Relaxed structures: amorphous Ti81Ba19 oxide

A learned potential made each cell by melting and quenching, and DFT then relaxed it at 0 K.

A cell of the glass, with its volume free (Ba7O65Ti29), relaxed in r2SCAN+rVV10:
101
Lattice="10.9325 0 0 0 10.9325 0 0 0 10.9325" pbc="T T T"
O 5.935 1.859 0.05
O 4.676 4.427 0.065
O 6.775 10.15 0.065
Ti 2 7.358 0.168
Ba 4.139 10.353 0.529
O 0.515 2.274 0.55
O 8.973 6.353 0.605
O 9.049 0.923 0.671
O 1.877 5.302 0.652
Ti 10.654 5.757 0.859
Ti 9.663 2.735 1.095
Ti 10.906 0.169 1.342
Ti 5.406 5.963 1.302
O 0.449 7.311 1.32
O 3.062 8.12 1.273
O 6.905 5.035 1.486
Ba 8.255 8.6 1.59
O 1.852 0.085 1.864
O 10.335 4.354 2.075
O 5.654 7.631 2.104
O 10.436 9.682 2.154
O 8.318 2.835 2.351
Ti 2.46 4.98 2.427
Ba 5.673 2.871 2.631
O 4.273 5.248 2.57
O 10.733 1.468 2.808
Ti 1.956 1.476 3.041
O 2.189 3.292 3.03
O 3.811 1.129 3.415
Ti 8.931 4.158 3.516
Ba 1.486 8.616 3.497
O 1.719 5.992 3.61
O 4.404 9.479 3.83
O 6.522 0.28 3.899
O 8.859 5.977 3.853
Ti 5.512 7.915 3.893
O 7.271 8.634 4.134
O 6.331 6.292 4.431
O 7.329 3.656 4.49
Ti 4.791 0.124 4.594
O 1.309 0.945 4.636
O 9.96 3.196 4.632
Ti 10.284 1.312 4.711
O 9.641 10.455 4.757
Ti 8.28 7.207 5.087
O 10.141 7.732 5.18
Ti 7.682 10.402 5.187
O 4.387 7.442 5.401
Ba 1.115 4.4 5.647
O 5.322 2.025 5.724
O 8.291 1.203 5.808
O 3.939 4.764 5.838
Ti 7.064 2.709 5.938
Ti 5.371 5.979 5.994
O 1.096 9.771 6.177
O 3.592 10.861 6.245
O 8.288 8.974 6.321
Ti 10.257 9.198 6.275
O 6.143 10.448 6.333
O 10.878 1.534 6.508
O 2.693 2.428 6.539
Ti 1.731 0.68 6.633
O 7.491 6.415 6.585
O 6.201 4.228 6.786
Ti 4.235 3.249 6.854
O 9.783 5.188 7.022
O 8.322 3.077 7.4
Ti 4.92 0.231 7.54
Ba 2.904 8.221 7.556
Ti 7.889 4.887 7.685
Ti 9.298 1.358 7.843
O 1.421 5.855 7.838
O 5.184 6.652 7.821
O 10.578 8.025 7.833
O 9.932 10.439 7.868
O 4.956 1.936 8.319
Ti 10.43 6.258 8.272
O 1.851 0.537 8.38
O 3.876 4.193 8.618
Ba 7.209 8.633 8.652
O 4.702 9.928 8.745
O 7.721 0.705 8.807
O 1.453 3.352 9.006
O 8.617 6.073 9.039
O 10.313 1.918 9.099
O 6.672 4.566 9.212
Ti 4.959 5.687 9.337
Ti 10.754 9.486 9.337
Ti 1.964 4.99 9.354
O 3.275 6.491 9.795
O 1.447 8.513 9.795
Ti 1.18 1.72 9.851
O 0.18 5.658 9.947
Ti 4.582 2.786 10.033
O 9.389 8.935 10.184
O 3.144 1.879 10.537
O 6.077 6.664 10.542
O 0.478 10.87 10.455
Ti 7.446 0.778 10.594
Ti 7.761 5.22 10.666
O 8.824 3.735 10.751

A cell of the glass, with its volume free (Ba7O65Ti29), relaxed in r2SCAN+rVV10:
101
Lattice="10.9309 0 0 0 10.9309 0 0 0 10.9309" pbc="T T T"
Ti 5.127 0.691 0.038
O 9.303 2.29 0.036
O 4.301 2.277 0.318
O 4.339 6.975 0.273
O 6.767 3.945 0.542
O 1.679 8.163 0.62
Ti 2.502 6.307 0.718
O 9.712 7.515 0.708
O 6.893 7.8 1.04
O 3.365 10.361 1.119
O 1.716 2.215 1.17
O 3.275 4.667 1.518
Ba 10.679 3.676 1.715
O 0.883 6.04 1.684
O 5.655 0.409 1.792
Ti 3.204 2.705 1.788
Ti 5.163 7.284 1.807
O 10.618 9.623 1.767
Ba 8.22 0.604 1.875
O 8.398 5.445 1.969
Ti 8.385 7.159 2.12
Ti 0.301 7.786 2.106
Ti 6.866 4.173 2.195
O 3.374 7.025 2.62
O 5.164 8.921 2.747
Ti 4.177 10.529 2.672
O 8.186 3.03 2.822
O 5.568 5.68 2.753
O 5.374 3.119 2.909
O 3.595 1.313 3.256
O 9.727 7.513 3.296
Ti 3.449 5.211 3.459
O 2.401 3.586 3.558
O 1.098 8.169 3.696
O 7.157 7.322 3.82
O 9.699 1.32 3.972
O 7.62 10.089 3.994
O 2.929 9.877 4.159
Ti 5.285 1.956 4.266
Ti 6.352 8.921 4.3
O 10.593 3.727 4.362
O 2.259 6.014 4.547
Ti 2.726 7.871 4.45
Ti 8.853 2.701 4.551
Ba 10.422 10 4.599
O 5.199 0.012 4.656
Ti 6.16 5.879 4.775
Ti 1.283 3.084 4.938
O 7.442 4.681 4.929
O 4.616 7.596 4.912
O 6.997 1.794 5
O 4.58 4.814 4.969
Ti 3.141 0.412 5.305
O 1.485 1.279 5.374
Ba 10.423 6.09 5.473
O 4.058 2.236 5.651
Ti 6.956 0.075 5.989
O 6.606 9.089 6.121
O 2.473 8.002 6.318
O 8.964 3.088 6.405
O 1.683 4.038 6.368
O 8.676 10.914 6.43
O 6.151 6.544 6.535
O 9.117 8.197 6.671
Ti 4.077 3.857 6.752
Ti 4.262 7.272 6.784
O 3.313 10.72 6.955
Ti 7.697 4.159 7.077
O 0.312 9.819 7.139
O 5.782 3.823 7.246
O 8.477 5.785 7.329
Ti 7.546 7.664 7.387
O 5.937 0.352 7.514
O 3.669 5.695 7.453
O 0.761 6.448 7.826
Ti 1.07 8.294 7.932
Ti 9.448 9.942 7.863
O 4.842 8.459 7.968
O 3.192 3.394 8.29
Ti 1.754 4.853 8.326
Ti 4.619 10.268 8.271
Ba 1.302 1.394 8.5
O 7.761 9.285 8.473
O 9.492 0.584 8.814
O 7.958 3.545 8.817
O 0.454 3.891 8.929
O 2.406 8.749 9
O 10.443 8.542 9.153
O 7.165 7.082 9.259
O 3.59 0.169 9.613
Ti 8.337 1.9 9.608
Ba 9.511 5.653 9.688
Ba 5.064 4.653 9.835
O 2.283 5.587 10.033
O 5.593 9.759 10.107
Ti 7.054 8.707 10.169
O 6.746 1.246 10.317
O 0.807 10.525 10.463
Ti 2.336 9.701 10.614
Ti 10.207 9.286 10.927
O 8.486 9.774 10.883

A cell of the glass, with its volume free (Ba7O65Ti29), relaxed in r2SCAN+rVV10:
101
Lattice="10.9943 0 0 0 10.9943 0 0 0 10.9943" pbc="T T T"
Ti 4.189 10.535 0.015
O 2.505 10.085 0.256
O 0.098 2.605 0.385
O 7.721 9.442 0.366
Ti 1.457 3.817 0.479
Ti 6.128 8.164 0.507
Ti 9.645 9.338 0.497
O 6.067 4.455 0.61
O 4.585 7.161 0.583
Ti 4.466 5.306 0.749
O 4.177 1.321 0.757
Ti 9.435 2.039 1.06
O 9.605 6.467 1.066
O 10.794 10.87 1.056
O 0.395 8.437 1.155
O 8.369 3.458 1.252
O 3.233 3.862 1.302
O 1.975 6.422 1.396
O 5.261 9.862 1.411
O 8.081 0.704 1.557
Ti 1.21 9.95 1.682
Ti 0.181 6.412 1.964
O 0.46 4.511 2.145
O 6.718 7.559 2.152
Ti 3.472 2.194 2.317
O 1.725 2.134 2.608
O 3.093 8.838 2.593
O 9.226 8.875 2.715
O 4.171 5.803 2.808
O 9.901 1.965 2.917
Ti 2.786 7.12 2.95
Ti 4.602 9.964 3.165
Ba 6.912 4.064 3.322
O 3.855 0.537 3.353
Ti 0.221 3.024 3.408
Ti 7.967 7.64 3.443
Ti 8.073 0.389 3.452
O 0.671 7.236 3.526
O 0.887 10.068 3.478
O 4.291 3.141 3.638
O 8.629 5.93 3.57
O 6.54 10.257 3.844
Ti 10.554 8.979 4.174
O 7.5 1.749 4.348
Ti 3.778 4.821 4.452
O 9.454 10.677 4.545
O 10.338 4.198 4.593
O 2.945 6.66 4.8
O 4.45 9.073 4.819
O 6.982 7.846 4.948
O 0.518 2.108 5.128
Ti 9.503 5.788 5.246
O 9.559 7.668 5.151
O 2.159 4.274 5.268
O 5.124 4.767 5.521
Ti 6.036 9.333 5.516
Ti 10.915 0.377 5.761
O 0.204 9.491 5.909
Ba 3.586 1.752 6.011
Ti 0.412 3.635 6.302
O 8.229 5.098 6.281
Ti 1.898 6.2 6.293
O 0.118 5.555 6.479
O 5.657 10.97 6.556
O 1.607 0.376 6.701
O 9.838 0.602 7.096
Ba 7.539 1.794 7.059
O 1.541 7.705 7.097
O 6.195 8.604 7.332
Ti 1.776 9.573 7.257
O 9.973 3.334 7.463
O 1.632 3.194 7.614
O 2.968 5.624 7.652
Ba 5.697 5.999 7.739
O 3.571 9.455 7.734
Ba 9.21 8.997 7.775
Ti 8.887 4.688 8.156
Ti 5.295 9.961 8.179
O 4.306 3.146 8.353
O 8.945 6.493 8.389
O 7.234 3.968 8.608
Ti 2.699 4.159 8.836
O 0.928 9.675 8.756
O 6.987 10.824 8.881
Ba 0.436 1.196 9.204
O 4.257 0.513 9.279
Ti 4.434 2.175 9.916
Ba 2.211 7.58 9.92
O 1.273 4.901 10.048
O 3.934 5.16 10.028
O 5.109 9.197 10.003
O 9.044 4.671 10.07
O 9.871 8.115 10.138
O 9.398 10.598 10.052
O 2.543 2.718 10.172
O 8.679 1.953 10.259
O 6.256 2.058 10.336
Ti 8.855 6.549 10.341
O 7.1 6.985 10.391
Ti 7.733 0.2 10.466
Ti 7.445 3.512 10.56

A cell of the glass, with its volume free (Ba6O64Ti29), relaxed in r2SCAN+rVV10:
99
Lattice="10.9007 0 0 0 10.9007 0 0 0 10.9007" pbc="T T T"
O 1.447 4.046 0.067
O 8.731 4.657 0.065
O 4.838 8.218 0.163
O 7.648 9.89 0.211
Ti 9.19 6.6 0.383
O 7.542 7.341 0.422
O 2.75 9.602 0.373
Ti 5.737 6.523 0.626
O 10.472 7.853 0.594
O 1.807 6.748 0.657
Ti 7.201 0.812 0.772
O 5.904 2.123 0.776
Ti 0.202 2.894 0.799
O 6.4 4.85 1.292
Ti 2.513 4.974 1.287
Ti 3.129 7.954 1.316
Ba 10.673 10.331 1.331
O 1.27 1.693 1.491
O 3.783 3.545 1.497
O 4.064 6.167 1.454
O 8.562 1.19 1.771
Ti 8.386 4.442 1.808
Ti 7.107 8.846 1.753
Ti 5.499 3.393 2.146
O 9.931 3.383 2.206
O 9.162 6.014 2.199
O 6.269 10.522 2.232
O 6.039 7.557 2.373
O 1.765 4.774 2.828
O 8.544 8.945 2.794
O 7.445 3.318 3.01
O 2.742 8.096 2.989
O 5.178 1.774 3.448
Ti 8.961 2.139 3.505
O 10.265 0.789 3.642
Ba 2.428 2.353 3.83
O 5.149 4.219 3.815
Ti 5.86 0.051 4.027
Ba 0.237 6.392 4.076
O 1.785 10.562 4.09
Ba 4.661 6.72 4.307
O 10.544 8.948 4.32
O 4.49 9.806 4.376
O 7.583 1.377 4.539
Ti 8.694 8.793 4.664
O 9.757 3.115 4.854
O 8.382 7.004 4.891
O 7.106 9.769 4.886
Ti 0.097 10.681 4.945
Ti 5.863 2.912 4.965
Ti 2.885 9.709 5.237
O 5.72 1.087 5.892
O 4.201 3.193 5.897
O 7.055 4.03 5.878
O 1.552 4.138 5.943
O 0.723 1.534 5.965
O 2.838 7.927 5.98
O 9.335 10.372 5.997
Ti 7.796 5.678 6.137
O 3.323 0.287 6.289
Ti 7.664 0.486 6.271
Ti 10.765 3.289 6.332
O 9.966 5.236 6.309
O 6.2 6.578 6.465
O 1.065 9.916 6.578
Ti 2.994 3.83 7.02
O 9.801 7.972 7.107
O 8.233 1.742 7.357
Ti 1.794 0.764 7.464
O 6.548 10.486 7.509
O 3.62 5.475 7.592
Ti 4.844 0.482 7.687
Ti 2.87 7.134 7.66
Ti 10.077 6.326 7.773
Ti 10.469 9.591 7.783
O 8.107 5.868 7.942
O 10.209 3.047 8.04
O 1.075 6.571 7.977
O 2.302 2.463 8.055
O 4.601 8.142 8.15
Ti 6.131 7.099 8.257
O 0.255 0.527 8.436
O 4.96 2.03 8.405
O 8.993 10.415 8.604
O 3.094 10.737 8.658
O 7.296 8.317 8.842
Ti 9.532 1.445 8.858
Ba 6.949 3.632 9.107
O 0.282 8.975 9.312
Ti 7.249 10.071 9.251
O 2.601 7.836 9.382
O 5.35 10.496 9.631
O 5.748 5.991 9.705
O 10.225 6.233 9.672
Ti 3.875 9.269 9.783
O 7.764 1.218 9.894
Ti 0.806 7.381 10.014
O 10.23 1.854 10.509
Ba 3.368 1.665 10.634

A cell of the glass, with its volume free (Ba7O65Ti29), relaxed in r2SCAN+rVV10:
101
Lattice="10.9852 0 0 0 10.9852 0 0 0 10.9852" pbc="T T T"
O 9.655 4.03 0.106
O 7.098 8.436 0.504
Ti 5.186 8.622 0.544
O 2.762 0.033 0.594
O 9.056 6.757 0.794
O 5.145 1.372 1.024
Ti 7.107 6.499 1.022
Ba 1.248 4.619 1.054
O 6.534 4.596 1.101
O 5.234 6.885 1.075
Ti 3.18 1.602 1.337
Ti 8.578 10.361 1.283
O 10.083 0.359 1.52
O 4.841 9.559 2.055
O 1.281 1.874 2.211
O 0.001 8.01 2.162
O 3.245 3.373 2.439
O 7.554 0.597 2.468
Ba 8.508 3.267 2.525
Ti 9.403 7.007 2.634
O 10.125 5.353 2.728
O 7.566 6.508 2.803
O 8.533 9.308 2.84
O 1.48 10.179 2.798
Ti 0.182 0.593 3.016
Ti 5.788 1.134 3.07
Ti 3.359 9.938 3.099
O 3.796 0.877 3.192
Ba 5.06 5.218 3.314
O 2.614 8.033 3.332
O 6.076 2.764 3.408
Ti 0.69 8.649 3.728
Ti 2.13 2.822 3.789
O 1.114 4.292 3.855
O 9.638 1.246 3.965
Ti 8.265 10.701 4.119
O 10.286 7.17 4.424
O 10.553 10.023 4.36
Ti 10.766 5.331 4.612
O 6.515 0.341 4.655
O 1.121 1.34 4.708
O 3.656 9.792 4.814
O 5.145 7.587 4.925
O 9.345 4.27 5.022
Ti 3.256 7.809 5.136
O 3.15 5.965 5.227
O 3.1 3.196 5.322
O 1.374 8.288 5.537
O 7.46 9.244 5.51
Ti 10.666 0.763 5.841
O 5.481 4.484 5.896
O 8.836 0.221 5.999
Ti 6.125 8.248 6.24
Ba 3.637 0.908 6.437
Ti 3.625 4.579 6.359
O 0.2 5.287 6.461
O 7.351 6.816 6.636
Ti 7.04 0.037 6.713
Ba 9.588 8.349 6.663
Ti 9.655 3.946 6.83
O 10.454 2.303 6.925
O 0.505 10.481 6.871
O 6.233 1.615 6.977
O 3.436 8.35 7.051
O 5.519 9.954 7.076
Ti 6.135 3.491 7.268
Ti 1.696 8.96 7.296
O 8.011 3.532 7.377
O 4.272 3.28 7.739
O 2.576 5.165 7.836
O 0.845 7.669 8.181
O 2.195 1.987 8.343
O 5.659 7.801 8.283
O 7.916 10.51 8.304
O 9.794 5.14 8.431
Ti 0.733 5.653 8.436
Ti 6.951 6.594 8.386
O 6.019 4.953 8.481
O 2.534 10.082 8.599
Ti 4.371 9.42 8.776
O 8.356 7.787 8.959
Ti 2.878 3.57 9.073
O 4.392 0.478 9.235
O 1.129 4.148 9.446
Ba 9.492 1.694 9.522
Ti 2.251 0.75 9.722
O 6.412 2.576 9.778
Ti 7.811 9.337 9.766
O 0.582 0.37 9.933
O 5.856 9.81 9.994
O 7.436 5.742 10.163
O 0.191 6.313 10.209
Ti 5.936 4.283 10.333
O 4.155 4.407 10.303
Ti 9.446 5.578 10.302
O 3.784 8.496 10.265
Ti 5.823 0.894 10.379
O 9.345 9.565 10.722
O 2.684 2.438 10.756
O 7.55 0.309 10.904
Ba 0.922 8.891 10.88

A cell of the glass, with its volume free (Ba7O65Ti29), relaxed in r2SCAN+rVV10:
101
Lattice="10.8636 0 0 0 10.8636 0 0 0 10.8636" pbc="T T T"
Ba 3.565 9.631 0.047
O 9.856 7.147 0.075
O 0.863 4.927 0.406
Ti 7.878 9.734 0.622
O 9.777 9.811 0.574
O 6.05 10.572 0.963
O 9.083 4.306 1.091
O 6.192 4.873 1.122
Ti 10.209 5.627 1.064
O 0.709 0.956 1.197
O 1.195 8.895 1.155
O 6.159 2.166 1.395
O 3.126 3.755 1.53
O 3.582 0.913 1.57
Ti 2.167 1.995 1.661
Ti 4.996 3.675 1.766
O 2.651 6.601 1.779
Ti 0.069 10.378 2.028
Ti 1.861 5.05 2.176
O 7.835 8.965 2.301
Ti 5.373 0.742 2.424
O 0.628 3.344 2.528
Ba 5.992 7.145 2.478
O 0.177 6.029 2.697
Ti 2.07 8.159 2.819
O 9.485 0.294 2.867
O 3.718 8.538 3.095
Ba 8.415 2.714 3.221
O 4.943 4.956 3.279
O 6.868 0.468 3.436
O 4.772 2.508 3.441
O 1.265 9.965 3.445
O 2.108 1.699 3.586
O 10.05 8.529 3.773
Ti 8.615 9.752 3.842
O 2.396 4.616 3.889
O 4.443 0.026 4.058
Ti 1.083 3.229 4.267
O 8.687 6.308 4.261
Ti 10.486 6.571 4.464
O 1.425 7.61 4.515
Ti 4.335 3.942 4.617
Ti 3.149 1.052 5.058
O 10.377 2.511 5.127
Ti 0.446 9.417 5.113
O 7.315 9.448 5.051
Ti 6.041 0.125 5.197
O 0.227 4.871 5.296
O 9.867 10.341 5.472
O 2.644 2.914 5.641
O 6.304 6.413 5.749
O 7.24 1.428 5.796
O 5.784 3.689 5.792
O 1.947 10.818 5.84
O 3.809 5.263 6.019
Ba 3.695 7.974 5.992
Ti 8.141 6.454 6.093
O 10.04 7.244 6.196
O 4.613 1.143 6.257
O 8.41 4.677 6.37
Ti 10.026 3.622 6.53
O 5.579 9.854 6.639
Ti 5.44 5.296 6.93
O 1.027 8.881 6.929
Ti 2.184 4.348 6.956
Ti 7.089 2.68 7.157
O 1.785 6.102 7.412
O 8.886 2.524 7.619
O 0.636 3.517 7.624
Ba 8.253 10.145 7.619
O 7.745 7.413 7.744
Ti 0.392 7.246 7.829
Ti 1.825 10.441 7.848
Ti 4.768 0.064 7.948
O 2.882 1.134 8.114
O 3.339 9.557 8.143
O 6.267 4.158 8.204
O 4.962 6.657 8.162
O 6.409 1.356 8.296
O 3.292 3.888 8.272
O 10.047 5.893 8.492
O 9.921 8.472 8.779
O 5.679 9.519 9.035
Ti 8.806 6.94 9.297
Ti 6.007 7.755 9.345
Ti 3.469 2.386 9.442
O 0.836 10.374 9.387
O 1.362 7.697 9.456
O 4.634 0.911 9.843
O 7.269 6.021 9.855
Ba 3.047 5.868 10.008
Ba 10.264 2.564 10.102
O 7.538 2.919 10.201
Ti 6.52 4.363 10.159
O 7.995 0.414 10.306
O 7.644 8.456 10.285
Ti 0.153 8.798 10.318
Ti 6.463 1.34 10.401
O 4.814 3.49 10.426
O 2.108 2.396 10.514
O 5.005 7.488 10.778
